Relaxed structures: Pmmn CuTe(001) on I-42m Cu2CdSnS4(001)

7 cells of CuTe(001) on 3 of Cu2CdSnS4(001), with [2-10] along [110]; the film is strained by +4.5% and −0.4% in the plane and −2.5% along its normal. The learned potential PET-MAD placed the film on the substrate, for up to three pairs of terminations. DFT then relaxed up to 6 Å on each side of the interface, with the rest of the substrate held and the rest of the film rigid, and the same atoms of each slab alone.

The interface (15 Cd, 58 Cu, 60 S, 15 Sn and 28 Te atoms), relaxed in r2SCAN+rVV10:
176
Lattice="5.559 5.559 0 -11.1179 5.559 0 0 0 51.84" pbc="T T F"
Cu -5.558 2.786 6.634
Cu 0.001 2.786 6.634
Cu -5.558 8.345 6.634
S -1.553 1.345 6.713
S -3.994 4.215 6.713
S 1.565 4.215 6.713
S -7.112 6.905 6.713
S -1.553 6.904 6.713
S -3.994 9.774 6.713
Sn -2.776 2.78 8.248
Cd -11.116 5.559 8.219
Cd -5.557 5.559 8.219
Cd 0.002 5.559 8.219
Sn -8.335 8.339 8.248
Sn -2.776 8.339 8.248
S -6.987 4.121 9.774
S -1.428 4.121 9.774
S -9.68 6.993 9.775
S -4.121 6.993 9.775
S 1.438 6.993 9.775
S -6.987 9.68 9.774
Cu 0.003 2.775 10.95
Cu -8.334 5.553 10.947
Cu -2.775 5.553 10.947
Cu 2.784 5.553 10.947
Cu -5.556 8.334 10.95
Cu 0.003 8.334 10.95
S -1.342 1.342 12.147
S -4.217 4.217 12.147
S 1.342 4.217 12.147
S -6.901 6.901 12.147
S -1.342 6.901 12.147
S -4.217 9.776 12.147
Sn 0 0 13.667
Cd -2.78 2.78 13.667
Cd 2.78 2.78 13.667
Sn -5.559 5.559 13.667
Sn 0 5.559 13.667
Cd -2.779 8.338 13.667
S 1.342 1.342 15.186
S -6.901 4.217 15.186
S -1.342 4.217 15.186
S 4.217 4.217 15.186
S -4.217 6.901 15.186
S 1.342 6.901 15.186
Cu -5.559 2.78 16.381
Cu 0 2.78 16.381
Cu -8.338 5.559 16.381
Cu -2.78 5.559 16.381
Cu 2.78 5.559 16.381
Cu -5.559 8.338 16.381
S -1.437 1.437 17.575
S -4.122 4.122 17.575
S 1.437 4.122 17.575
S -6.996 6.996 17.575
S -1.437 6.996 17.575
S -4.122 9.681 17.575
Cd 0 0 19.095
Sn -2.78 2.78 19.095
Sn 2.78 2.78 19.095
Cd -5.559 5.559 19.095
Cd 0 5.559 19.095
Sn -2.779 8.338 19.095
S 1.437 1.437 20.615
S -6.996 4.122 20.615
S -1.437 4.122 20.615
S 4.122 4.122 20.615
S -4.122 6.996 20.615
S 1.437 6.996 20.615
Cu -5.559 2.78 21.809
Cu 0 2.78 21.809
Cu -8.338 5.559 21.809
Cu -2.78 5.559 21.809
Cu 2.78 5.559 21.809
Cu -5.559 8.338 21.809
S -1.342 1.342 23.003
S -4.217 4.217 23.003
S 1.342 4.217 23.003
S -6.901 6.901 23.003
S -1.342 6.901 23.003
S -4.217 9.776 23.003
Sn 0 0 24.523
Cd -2.78 2.78 24.523
Cd 2.78 2.78 24.523
Sn -5.559 5.559 24.523
Sn 0 5.559 24.523
Cd -2.779 8.338 24.523
S 1.342 1.342 26.043
S -6.901 4.217 26.043
S -1.342 4.217 26.043
S 4.217 4.217 26.043
S -4.217 6.901 26.043
S 1.342 6.901 26.043
Cu -5.556 2.783 27.246
Cu 0.011 2.789 27.229
Cu -8.358 5.541 27.244
Cu -2.776 5.563 27.222
Cu 2.793 5.572 27.246
Cu -5.575 8.323 27.223
S -1.396 1.433 28.422
S -4.11 4.134 28.411
S 1.441 4.127 28.415
S -7.004 6.988 28.406
S -1.435 6.984 28.412
S -4.171 9.679 28.415
Sn -2.697 2.839 29.916
Cd -5.588 5.543 29.943
Sn -8.349 8.323 29.937
Sn -2.853 8.287 29.902
Cd 5.535 5.534 30.013
Cd 0.046 5.59 29.958
S -7.161 4.167 31.402
S 1.613 6.967 31.43
S -1.452 4.219 31.495
S 3.955 4.203 31.496
S -9.531 6.855 31.471
S -4.08 6.901 31.482
Cu -5.555 2.786 31.589
Cu 0.114 2.808 31.957
Cu -5.682 8.257 32.002
Te 0.782 3.055 34.748
Te -6.299 7.667 34.725
Te -5.508 10.933 34.693
Te -3.214 3.796 34.776
Te -7.082 4.581 34.797
Te 1.589 6.122 34.775
Te -2.287 6.923 34.761
Cu 3.626 5.78 36.335
Cu -4.294 7.398 36.33
Cu -8.307 8.14 36.301
Cu -1.218 3.313 36.351
Cu -9.113 4.945 36.357
Cu -0.356 6.594 36.433
Cu -5.138 4.12 36.45
Cu 0.411 1.346 36.828
Cu -5.909 9.371 36.795
Cu -3.559 2.14 36.904
Cu 1.248 4.633 36.907
Cu -2.746 5.368 36.867
Cu -6.744 6.088 36.911
Cu -1.948 8.552 36.91
Te 3.237 4.12 38.441
Te -1.544 1.789 38.483
Te -0.782 4.906 38.475
Te -4.715 5.816 38.475
Te -8.724 6.609 38.454
Te 0.031 8.133 38.546
Te -3.966 8.923 38.474
Te 0.826 2.978 41.598
Te -3.145 3.772 41.598
Te -7.115 4.566 41.598
Te 1.62 6.155 41.598
Te -2.351 6.949 41.598
Te -6.321 7.743 41.598
Te -5.527 10.92 41.598
Cu -1.156 3.389 43.225
Cu -5.127 4.183 43.225
Cu -9.098 4.977 43.225
Cu 3.608 5.771 43.225
Cu -0.362 6.565 43.225
Cu -4.333 7.359 43.225
Cu -8.303 8.153 43.225
Cu 0.423 1.396 43.712
Cu -3.548 2.19 43.712
Cu 1.217 4.572 43.712
Cu -2.754 5.366 43.712
Cu -6.724 6.161 43.712
Cu -1.96 8.543 43.712
Cu -5.93 9.337 43.712
Te -1.562 1.791 45.35
Te 3.203 4.173 45.35
Te -0.768 4.967 45.35
Te -4.739 5.761 45.35
Te -8.709 6.556 45.35
Te 0.026 8.144 45.35
Te -3.944 8.938 45.35

The strained slab of Pmmn CuTe(001) alone (28 Cu and 28 Te atoms), relaxed in r2SCAN+rVV10:
56
Lattice="5.559 5.559 0 -11.1179 5.559 0 0 0 24" pbc="T T F"
Te 0.827 2.967 6.726
Te -3.144 3.761 6.726
Te -7.115 4.555 6.726
Te 1.621 6.143 6.726
Te -2.35 6.937 6.726
Te -6.321 7.731 6.726
Te -5.526 10.908 6.726
Cu -1.159 3.364 8.345
Cu -5.129 4.158 8.345
Cu -9.1 4.952 8.345
Cu 3.606 5.746 8.345
Cu -0.364 6.54 8.345
Cu -4.335 7.334 8.345
Cu -8.306 8.129 8.345
Cu 0.43 1.378 8.839
Cu -3.541 2.172 8.839
Cu 1.224 4.555 8.839
Cu -2.747 5.349 8.839
Cu -6.718 6.143 8.839
Cu -1.953 8.526 8.839
Cu -5.923 9.32 8.839
Te -1.555 1.776 10.45
Te 3.209 4.158 10.45
Te -0.761 4.952 10.45
Te -4.732 5.746 10.45
Te -8.703 6.54 10.45
Te 0.033 8.129 10.45
Te -3.938 8.923 10.45
Te 0.827 2.97 13.503
Te -3.144 3.764 13.503
Te -7.115 4.558 13.503
Te 1.621 6.146 13.503
Te -2.35 6.94 13.503
Te -6.32 7.734 13.503
Te -5.526 10.911 13.503
Cu -1.155 3.38 15.13
Cu -5.126 4.174 15.13
Cu -9.097 4.968 15.13
Cu 3.609 5.762 15.13
Cu -0.361 6.556 15.13
Cu -4.332 7.351 15.13
Cu -8.303 8.145 15.13
Cu 0.424 1.387 15.616
Cu -3.547 2.181 15.616
Cu 1.218 4.564 15.616
Cu -2.753 5.358 15.616
Cu -6.724 6.152 15.616
Cu -1.959 8.534 15.616
Cu -5.929 9.329 15.616
Te -1.561 1.782 17.255
Te 3.204 4.165 17.255
Te -0.767 4.959 17.255
Te -4.738 5.753 17.255
Te -8.708 6.547 17.255
Te 0.027 8.135 17.255
Te -3.943 8.929 17.255
